Relaxed structures from a DFT study of interstitial N at the (114)[1-10] symmetric tilt grain boundary in C11b WSi2

They can include metastable forms and reference structures, such as a clean host or a free molecule. Learned potentials proposed many of the starting structures, and made any amorphous part.

A slab (NSi96W48), relaxed in r2SCAN with the first 24 atoms held:
145
Lattice="6.8128 -5.9878 0 6.8128 5.9878 0 0 0 37.21" pbc="T T F"
Si 1.984 0.124 16.901
Si 6.526 0.124 16.901
Si 11.068 0.124 16.901
Si 6.538 -2.527 17.208
Si 4.267 3.461 17.208
Si 8.809 3.461 17.208
W 6.48 -5.102 17.763
W 4.209 0.886 17.763
W 8.751 0.886 17.763
Si 4.564 -1.54 18.155
Si 9.106 -1.54 18.155
Si 6.835 4.448 18.155
Si 7.688 -3.392 19.041
Si 5.416 2.596 19.041
Si 9.958 2.596 19.041
W 2.389 -0.975 19.374
W 6.931 -0.975 19.374
W 11.473 -0.975 19.374
Si 2.749 1.519 19.88
Si 7.291 1.519 19.88
Si 11.833 1.519 19.88
Si 4.812 -1.76 20.519
Si 9.355 -1.76 20.519
Si 7.083 4.228 20.519
Si 6.554 -5.511 6.496
Si 4.283 0.477 6.496
Si 8.825 0.477 6.496
W 2.011 0.802 7.521
W 6.553 0.802 7.521
W 11.095 0.802 7.521
Si 1.989 -1.669 7.926
Si 6.531 -1.669 7.926
Si 11.073 -1.669 7.926
Si 6.547 -4.017 8.267
Si 4.276 1.97 8.267
Si 8.818 1.971 8.267
W 4.269 -0.77 8.922
W 8.811 -0.77 8.922
W 6.54 5.218 8.922
Si 4.272 -3.313 9.293
Si 8.814 -3.313 9.293
Si 6.543 2.675 9.293
Si 1.999 0.069 9.886
Si 6.541 0.069 9.886
Si 11.083 0.069 9.886
W 6.542 -2.484 10.414
W 4.271 3.503 10.414
W 8.813 3.503 10.414
Si 6.541 -5.044 10.832
Si 4.27 0.944 10.832
Si 8.812 0.944 10.832
Si 4.27 -1.64 11.351
Si 8.812 -1.64 11.351
Si 6.541 4.348 11.351
W 8.813 -4.191 11.864
W 6.542 1.797 11.864
W 11.084 1.797 11.864
Si 2 -0.769 12.36
Si 6.541 -0.769 12.36
Si 11.083 -0.769 12.36
Si 6.542 -3.347 12.845
Si 4.271 2.641 12.845
Si 8.813 2.641 12.845
W 4.27 0.079 13.333
W 8.812 0.079 13.333
W 13.354 0.079 13.333
Si 4.269 -2.494 13.857
Si 8.811 -2.494 13.857
Si 6.54 3.494 13.857
Si 2.001 0.923 14.329
Si 6.542 0.923 14.329
Si 11.084 0.923 14.329
W 1.998 -1.629 14.84
W 6.54 -1.629 14.84
W 11.082 -1.629 14.84
Si 6.549 -4.224 15.323
Si 4.278 1.764 15.323
Si 8.82 1.764 15.323
Si 4.258 -0.766 15.773
Si 8.8 -0.766 15.773
Si 6.529 5.222 15.773
W 4.295 -3.345 16.299
W 8.837 -3.345 16.298
W 6.566 2.643 16.298
W 7.209 -5.219 20.923
W 4.938 0.767 20.925
W 9.48 0.769 20.924
Si 7.102 -2.66 21.405
Si 4.832 3.328 21.405
Si 9.375 3.327 21.408
Si 2.624 -0.077 21.88
Si 7.165 -0.076 21.881
Si 11.706 -0.075 21.881
W 4.87 -3.502 22.372
W 9.412 -3.503 22.368
W 7.142 2.485 22.37
Si 4.884 -0.915 22.922
Si 9.428 -0.911 22.921
Si 7.159 5.073 22.92
Si 7.146 -4.354 23.362
Si 4.876 1.633 23.362
Si 9.418 1.634 23.368
W 2.617 -1.786 23.867
W 7.158 -1.787 23.857
W 4.891 4.204 23.855
Si 2.606 0.773 24.373
Si 7.155 0.772 24.376
Si 11.697 0.774 24.38
Si 9.427 -2.634 24.842
Si 7.159 3.342 24.847
Si 4.883 -2.64 24.852
W 0.343 -0.065 25.356
W 4.883 -0.066 25.357
W 9.429 -0.061 25.357
Si 7.152 -3.501 25.846
Si 4.885 2.49 25.854
Si 9.431 2.488 25.872
Si 2.615 -0.909 26.384
Si 7.153 -0.903 26.381
Si 11.695 -0.917 26.36
W 11.696 1.645 26.832
W 2.603 1.661 26.795
W 7.161 1.65 26.801
Si 4.868 -1.787 27.323
Si 9.418 -1.787 27.325
Si 7.163 4.192 27.321
Si 7.17 -5.187 27.903
Si 4.89 0.84 27.908
Si 9.39 0.809 27.942
W 7.141 -2.64 28.262
W 9.433 3.347 28.312
W 4.888 3.378 28.258
Si 11.698 -0.027 28.837
Si 2.584 0.135 28.979
Si 7.17 0.121 29.053
Si 9.513 -3.529 29.298
Si 7.101 2.451 29.289
Si 4.608 -3.659 29.393
W 4.896 -0.972 29.648
W 9.404 -1.099 29.706
W 7.169 4.917 29.695
N 6.016 -2.856 30.066
Si 2.643 -1.427 30.702
Si 11.703 -1.367 30.736
Si 7.074 -1.601 30.779

A slab (NSi96W48), relaxed in r2SCAN with the first 24 atoms held:
145
Lattice="6.8128 -5.9878 0 6.8128 5.9878 0 0 0 37.21" pbc="T T F"
Si 1.984 0.124 16.901
Si 6.526 0.124 16.901
Si 11.068 0.124 16.901
Si 6.538 -2.527 17.208
Si 4.267 3.461 17.208
Si 8.809 3.461 17.208
W 6.48 -5.102 17.763
W 4.209 0.886 17.763
W 8.751 0.886 17.763
Si 4.564 -1.54 18.155
Si 9.106 -1.54 18.155
Si 6.835 4.448 18.155
Si 7.688 -3.392 19.041
Si 5.416 2.596 19.041
Si 9.958 2.596 19.041
W 2.389 -0.975 19.374
W 6.931 -0.975 19.374
W 11.473 -0.975 19.374
Si 2.749 1.519 19.88
Si 7.291 1.519 19.88
Si 11.833 1.519 19.88
Si 4.812 -1.76 20.519
Si 9.355 -1.76 20.519
Si 7.083 4.228 20.519
Si 6.554 -5.511 6.496
Si 4.282 0.477 6.496
Si 8.824 0.477 6.496
W 2.011 0.802 7.521
W 6.553 0.802 7.521
W 11.095 0.802 7.521
Si 1.99 -1.669 7.926
Si 6.532 -1.669 7.926
Si 11.074 -1.669 7.926
Si 6.547 -4.017 8.267
Si 4.276 1.97 8.267
Si 8.818 1.97 8.267
W 4.269 -0.77 8.922
W 8.811 -0.77 8.922
W 6.54 5.218 8.922
Si 4.272 -3.313 9.293
Si 8.814 -3.313 9.293
Si 6.543 2.674 9.293
Si 1.999 0.069 9.886
Si 6.541 0.069 9.886
Si 11.083 0.069 9.886
W 6.542 -2.485 10.413
W 4.271 3.503 10.413
W 8.813 3.503 10.413
Si 6.541 -5.044 10.832
Si 4.27 0.944 10.832
Si 8.812 0.944 10.832
Si 4.271 -1.64 11.351
Si 8.812 -1.64 11.351
Si 6.542 4.347 11.351
W 8.813 -4.191 11.863
W 6.542 1.796 11.863
W 11.084 1.797 11.863
Si 2 -0.769 12.36
Si 6.541 -0.769 12.36
Si 11.083 -0.769 12.36
Si 6.542 -3.347 12.845
Si 4.271 2.641 12.845
Si 8.813 2.641 12.845
W 4.27 0.079 13.333
W 8.812 0.079 13.333
W 13.354 0.079 13.333
Si 4.269 -2.494 13.857
Si 8.811 -2.494 13.857
Si 6.54 3.494 13.857
Si 2.001 0.923 14.329
Si 6.542 0.923 14.329
Si 11.084 0.923 14.329
W 1.998 -1.629 14.84
W 6.54 -1.629 14.84
W 11.082 -1.629 14.84
Si 6.549 -4.224 15.323
Si 4.278 1.764 15.323
Si 8.82 1.764 15.322
Si 4.258 -0.766 15.773
Si 8.8 -0.766 15.773
Si 6.529 5.222 15.773
W 4.295 -3.345 16.298
W 8.837 -3.345 16.298
W 6.566 2.643 16.298
W 7.212 -5.22 20.922
W 4.939 0.768 20.922
W 9.482 0.768 20.921
Si 7.104 -2.66 21.408
Si 4.834 3.327 21.408
Si 9.376 3.327 21.408
Si 2.625 -0.078 21.883
Si 7.165 -0.078 21.879
Si 11.708 -0.078 21.88
W 4.873 -3.504 22.366
W 9.413 -3.505 22.368
W 7.142 2.483 22.367
Si 4.887 -0.914 22.924
Si 9.431 -0.914 22.919
Si 7.159 5.074 22.922
Si 7.148 -4.356 23.364
Si 4.875 1.632 23.366
Si 9.42 1.633 23.363
W 2.617 -1.789 23.86
W 7.163 -1.787 23.858
W 4.891 4.199 23.858
Si 2.611 0.773 24.383
Si 7.157 0.767 24.369
Si 11.697 0.773 24.372
Si 9.429 -2.64 24.849
Si 7.156 3.348 24.846
Si 4.887 -2.634 24.854
W 9.431 -0.068 25.343
W 0.345 -0.069 25.352
W 4.885 -0.067 25.354
Si 7.16 -3.501 25.858
Si 4.883 2.484 25.865
Si 9.43 2.487 25.859
Si 2.618 -0.915 26.398
Si 7.153 -0.911 26.376
Si 11.702 -0.913 26.377
W 2.617 1.643 26.807
W 7.149 1.641 26.795
W 11.705 1.645 26.789
Si 4.879 -1.79 27.337
Si 9.438 -1.788 27.322
Si 7.164 4.187 27.319
Si 7.165 -5.172 27.93
Si 4.882 0.82 27.946
Si 9.437 0.821 27.915
W 7.162 -2.614 28.274
W 9.428 3.332 28.295
W 4.89 3.361 28.298
Si 7.218 0.029 28.884
Si 11.716 0.113 28.934
Si 2.598 0.181 29.044
Si 4.996 -3.55 29.279
Si 9.416 -3.497 29.305
Si 7.11 2.409 29.27
W 9.491 -1.013 29.682
W 7.137 4.918 29.672
W 4.873 -1.089 29.825
Si 7.362 -1.613 30.724
Si 2.543 -1.482 30.665
Si 11.714 -1.363 30.729
N 5.836 -1.287 31.402

A slab (NSi96W48), relaxed in r2SCAN with the first 24 atoms held:
145
Lattice="6.8128 -5.9878 0 6.8128 5.9878 0 0 0 37.21" pbc="T T F"
Si 1.984 0.124 16.901
Si 6.526 0.124 16.901
Si 11.068 0.124 16.901
Si 6.538 -2.527 17.208
Si 4.267 3.461 17.208
Si 8.809 3.461 17.208
W 6.48 -5.102 17.763
W 4.209 0.886 17.763
W 8.751 0.886 17.763
Si 4.564 -1.54 18.155
Si 9.106 -1.54 18.155
Si 6.835 4.448 18.155
Si 7.688 -3.392 19.041
Si 5.416 2.596 19.041
Si 9.958 2.596 19.041
W 2.389 -0.975 19.374
W 6.931 -0.975 19.374
W 11.473 -0.975 19.374
Si 2.749 1.519 19.88
Si 7.291 1.519 19.88
Si 11.833 1.519 19.88
Si 4.812 -1.76 20.519
Si 9.355 -1.76 20.519
Si 7.083 4.228 20.519
Si 4.437 1.03 6.284
Si 6.722 -5.517 6.505
Si 8.963 0.401 6.498
N 3.725 2.542 7.039
W 11.216 0.7 7.504
W 6.71 0.785 7.536
W 2.153 0.974 7.513
Si 1.974 -1.567 7.848
Si 10.79 -1.805 7.899
Si 6.343 -1.652 7.886
Si 6.583 -3.989 8.247
Si 8.893 2.061 8.152
Si 4.479 1.766 8.562
W 4.227 -0.711 8.941
W 8.764 -0.749 8.939
W 6.498 5.212 8.897
Si 4.283 -3.339 9.293
Si 6.638 2.693 9.289
Si 8.781 -3.283 9.378
Si 1.941 0.09 9.863
Si 6.536 0.069 9.907
Si 11.061 0.053 9.887
W 6.534 -2.479 10.404
W 4.285 3.499 10.401
W 8.831 3.523 10.388
Si 6.533 -5.047 10.829
Si 8.823 0.956 10.838
Si 4.248 0.922 10.919
Si 4.27 -1.629 11.343
Si 6.545 4.35 11.345
Si 8.812 -1.627 11.361
W 11.089 1.801 11.847
W 8.805 -4.184 11.869
W 6.546 1.802 11.859
Si 1.999 -0.765 12.355
Si 6.542 -0.769 12.369
Si 11.087 -0.764 12.361
Si 6.536 -3.344 12.849
Si 8.817 2.649 12.832
Si 4.272 2.642 12.857
W 4.27 0.078 13.344
W 8.815 0.083 13.331
W 13.353 0.082 13.327
Si 4.267 -2.493 13.857
Si 8.809 -2.493 13.864
Si 6.544 3.495 13.857
Si 1.997 0.922 14.336
Si 6.545 0.925 14.332
Si 11.085 0.925 14.328
W 1.998 -1.628 14.835
W 6.54 -1.627 14.839
W 11.081 -1.627 14.836
Si 6.548 -4.223 15.323
Si 4.279 1.764 15.327
Si 8.821 1.766 15.321
Si 4.256 -0.768 15.78
Si 8.8 -0.764 15.775
Si 6.529 5.223 15.772
W 4.296 -3.345 16.294
W 8.837 -3.345 16.298
W 6.567 2.643 16.295
W 7.211 -5.22 20.923
W 4.94 0.768 20.922
W 9.482 0.768 20.922
Si 7.104 -2.66 21.407
Si 4.833 3.327 21.407
Si 9.375 3.327 21.407
Si 2.624 -0.077 21.88
Si 7.166 -0.077 21.88
Si 11.708 -0.077 21.88
W 4.872 -3.505 22.366
W 9.414 -3.505 22.366
W 7.143 2.483 22.366
Si 4.889 -0.915 22.922
Si 9.431 -0.915 22.922
Si 7.16 5.073 22.922
Si 7.148 -4.354 23.365
Si 4.877 1.633 23.365
Si 9.419 1.633 23.365
W 2.62 -1.788 23.859
W 7.162 -1.788 23.859
W 4.891 4.2 23.859
Si 2.612 0.771 24.374
Si 7.154 0.771 24.374
Si 11.696 0.771 24.374
Si 4.887 -2.641 24.848
Si 9.429 -2.641 24.848
Si 7.158 3.347 24.848
W 0.344 -0.067 25.353
W 4.886 -0.067 25.353
W 9.428 -0.067 25.353
Si 7.157 -3.502 25.863
Si 4.886 2.486 25.863
Si 9.428 2.486 25.863
Si 2.615 -0.918 26.382
Si 7.157 -0.918 26.382
Si 11.699 -0.918 26.382
W 2.617 1.642 26.795
W 7.159 1.642 26.795
W 11.701 1.642 26.795
Si 4.887 -1.793 27.327
Si 9.429 -1.793 27.327
Si 7.158 4.195 27.327
Si 7.157 -5.173 27.926
Si 4.886 0.815 27.926
Si 9.428 0.815 27.926
W 7.158 -2.631 28.288
W 4.887 3.357 28.288
W 9.429 3.357 28.288
Si 2.616 0.111 28.947
Si 7.158 0.111 28.947
Si 11.7 0.111 28.947
Si 4.888 -3.528 29.288
Si 9.43 -3.528 29.288
Si 7.159 2.459 29.288
W 4.889 -1.058 29.691
W 9.431 -1.058 29.691
W 7.16 4.93 29.691
Si 2.618 -1.387 30.715
Si 7.16 -1.387 30.715
Si 11.702 -1.387 30.715
